Relaxed crystal structures

Hf5Sb3 (Pnma), relaxed in PBEsol:
{"group": "Pnma", "cell": {"a": 7.361, "b": 8.721, "c": 10.647}, "sites": [["Hf", "4c", 0.0269, 0.25, 0.0105], ["Hf", "4c", 0.1955, 0.25, 0.2772], ["Hf", "4c", 0.3565, 0.25, 0.7843], ["Hf", "8d", 0.1985, 0.0571, 0.5584], ["Sb", "4c", 0.4178, 0.25, 0.0447], ["Sb", "8d", 0.0726, 0.0079, 0.8245]]}
